Relaxed point defects in Sc11Mg4Hf5As20 (I4/m)

Each is one defect in a periodic cell, named by the atoms that it adds and removes. Nearby atoms may have rearranged, and its site needn't be the most stable one. Unless it was free, the lattice is the bulk crystal's, which may come from another functional.

One interstitial H atom (As20HHf5Mg4Sc11), relaxed in r2SCAN with the lattice free:
41
Lattice="6.1004 -6.1228 5.5022 6.0996 6.0854 5.4615 -6.1162 6.0863 5.4791" pbc="T T T"
Sc 2.446 -1.219 2.735
Sc 1.224 2.439 2.749
As 0.003 -0.007 2.766
Hf 4.856 -2.449 5.5
As 2.443 -1.211 5.48
Hf 0.005 -0.013 5.483
Mg 3.655 1.21 5.478
As 1.213 2.444 5.477
As 4.923 3.64 5.457
Hf 2.539 4.829 5.479
As -3.645 4.878 5.461
Mg -1.288 3.493 5.595
Sc 6.121 0.013 8.132
As 7.335 2.423 8.137
As 4.88 -2.458 8.209
Sc 2.433 -1.252 8.217
As -0.004 -0.029 8.199
Sc 1.22 2.416 8.207
Sc 4.884 3.631 8.219
As 2.439 4.848 8.168
As -2.449 7.302 8.164
Sc 3.654 7.289 8.202
As 1.206 8.488 8.198
As 8.542 -1.25 8.282
As 3.663 1.194 8.274
As -1.234 3.627 8.289
Sc -0.021 6.043 8.26
H 5.608 -1.075 9.925
Mg 7.351 2.492 10.879
As -0.012 6.075 10.941
As 3.641 7.234 10.94
Hf 1.249 8.513 10.916
Sc -0.003 -0.038 10.974
As 6.114 -0.001 10.982
As 9.764 1.182 10.96
Hf 3.58 1.256 10.974
As 1.176 2.409 10.971
As 4.88 3.63 10.951
Mg 2.425 4.832 10.963
Sc 4.878 3.606 13.679
Sc 3.65 7.266 13.688
